Relaxed structures: R-3m AgScO2(0001) on Fd-3m Si(111)

4 cells of AgScO2(0001) on 3 of Si(111), with [11-20] along [1-21]; the film is strained by +4.0% and +4.0% in the plane and −1.7% along its normal. The learned potential PET-MAD placed the film on the substrate, for up to three pairs of terminations. DFT then relaxed up to 6 Å on each side of the interface, with the rest of the substrate held and the rest of the film rigid, and the same atoms of each slab alone.

The interface (12 Ag, 3 H, 24 O, 12 Sc and 48 Si atoms), relaxed in r2SCAN+rVV10:
99
Lattice="0 6.6516 0 -5.7604 -3.3258 0 0 0 57.6" pbc="T T F"
H -3.829 0.006 6.856
H -5.749 3.332 6.856
H -1.909 3.332 6.856
Si -3.832 0.004 8.35
Si -5.752 3.33 8.35
Si -1.911 3.33 8.35
Si -5.753 1.111 9.106
Si -1.913 1.111 9.106
Si -3.833 4.437 9.106
Si -5.751 1.112 11.455
Si -1.911 1.112 11.455
Si -3.831 4.438 11.455
Si -5.751 -1.106 12.234
Si -3.831 2.22 12.234
Si -1.911 5.546 12.234
Si -1.92 -1.109 14.581
Si -3.84 2.217 14.581
Si 0 2.217 14.581
Si -3.84 0 15.365
Si 0 0 15.365
Si -1.92 3.326 15.365
Si -3.84 0 17.717
Si 0 0 17.717
Si -1.92 3.326 17.717
Si -3.84 -2.217 18.5
Si -1.92 1.109 18.5
Si 0 4.434 18.5
Si -3.84 -2.217 20.852
Si -1.92 1.109 20.852
Si 0 4.434 20.852
Si -1.92 -1.109 21.636
Si -3.84 2.217 21.636
Si 0 2.217 21.636
Si -1.92 -1.109 23.988
Si -3.84 2.217 23.988
Si 0 2.217 23.988
Si -3.84 0 24.772
Si 0 0 24.772
Si -1.92 3.326 24.772
Si -3.846 0.01 27.128
Si -1.937 3.321 27.125
Si -0.01 6.644 27.131
Si -3.848 -2.2 27.899
Si -1.919 1.1 27.932
Si -0.03 4.424 27.915
Si -3.958 -2.224 30.274
Si -5.746 1.037 30.299
Si -1.924 1.194 30.329
Si -1.957 -1.106 30.59
Si -3.892 2.23 31.065
Si -0.019 2.213 31.288
Ag -3.933 2.255 33.362
Ag -5.33 -1.201 33.638
O -3.78 -1.154 35.266
O -0.759 0.566 35.268
O -0.765 3.791 35.268
O -3.705 2.18 35.395
Sc -1.761 5.503 36.095
Sc -1.748 2.178 36.227
Sc -4.667 0.506 36.29
Sc -4.666 3.846 36.311
O -2.709 0.477 37.237
O -5.665 2.175 37.25
O -2.707 3.878 37.24
O -5.621 -1.147 37.279
Ag -5.615 -1.149 39.285
Ag -2.735 0.514 39.285
Ag -5.615 2.177 39.285
Ag -2.735 3.84 39.285
O -5.614 -1.15 41.346
O -2.734 0.513 41.346
O -5.614 2.176 41.346
O -2.734 3.839 41.346
Sc -3.694 -1.15 42.329
Sc -0.814 0.513 42.329
Sc -3.694 2.176 42.329
Sc -0.814 3.839 42.329
O -4.654 0.512 43.312
O -1.774 2.175 43.312
O -4.654 3.838 43.312
O -1.774 5.501 43.312
Ag -4.655 0.514 45.373
Ag -1.775 2.177 45.373
Ag -4.655 3.84 45.373
Ag -1.775 5.503 45.373
O -4.688 0.515 47.433
O -1.751 2.181 47.426
O -4.688 3.841 47.433
O -1.751 5.506 47.426
Sc -2.771 0.518 48.335
Sc -2.771 3.844 48.335
Sc -5.587 -1.147 48.458
Sc -5.587 2.179 48.458
O -3.687 -1.144 49.349
O -3.687 2.182 49.349
O -0.836 0.518 49.443
O -0.836 3.844 49.443
Ag -1.878 2.173 50.726
Ag -1.878 5.499 50.726

The strained slab of R-3m AgScO2(0001) alone (12 Ag, 24 O and 12 Sc atoms), relaxed in r2SCAN+rVV10:
48
Lattice="0 6.6516 0 -5.7604 -3.3258 0 0 0 30.24" pbc="T T F"
Ag -2.832 0.407 6.674
Ag -5.712 2.072 6.674
O -0.865 0.492 7.989
O -3.744 2.154 7.989
O -3.719 -1.126 8.099
O -0.839 3.863 8.098
Sc -1.794 2.207 8.976
Sc -4.675 3.869 8.977
Sc -4.705 0.49 9.122
Sc -1.825 5.479 9.123
O -5.669 -1.179 10.008
O -2.753 0.547 10.022
O -5.633 2.21 10.022
O -2.789 3.81 10.008
Ag -5.659 -1.154 12.076
Ag -2.779 0.509 12.076
Ag -5.659 2.172 12.076
Ag -2.779 3.835 12.076
O -5.658 -1.154 14.137
O -2.778 0.509 14.137
O -5.658 2.171 14.137
O -2.778 3.834 14.137
Sc -3.738 -1.154 15.12
Sc -0.858 0.508 15.12
Sc -3.738 2.171 15.12
Sc -0.858 3.834 15.12
O -4.698 0.507 16.103
O -1.818 2.17 16.103
O -4.698 3.833 16.103
O -1.818 5.496 16.103
Ag -4.699 0.509 18.163
Ag -1.819 2.172 18.163
Ag -4.699 3.835 18.163
Ag -1.819 5.498 18.163
O -4.732 0.51 20.224
O -1.796 2.176 20.216
O -4.732 3.836 20.224
O -1.796 5.502 20.216
Sc -2.815 0.513 21.126
Sc -2.815 3.839 21.126
Sc -5.631 -1.151 21.249
Sc -5.631 2.175 21.249
O -3.731 -1.148 22.14
O -3.731 2.177 22.14
O -0.88 0.513 22.234
O -0.88 3.839 22.234
Ag -1.922 2.168 23.516
Ag -1.922 5.494 23.516
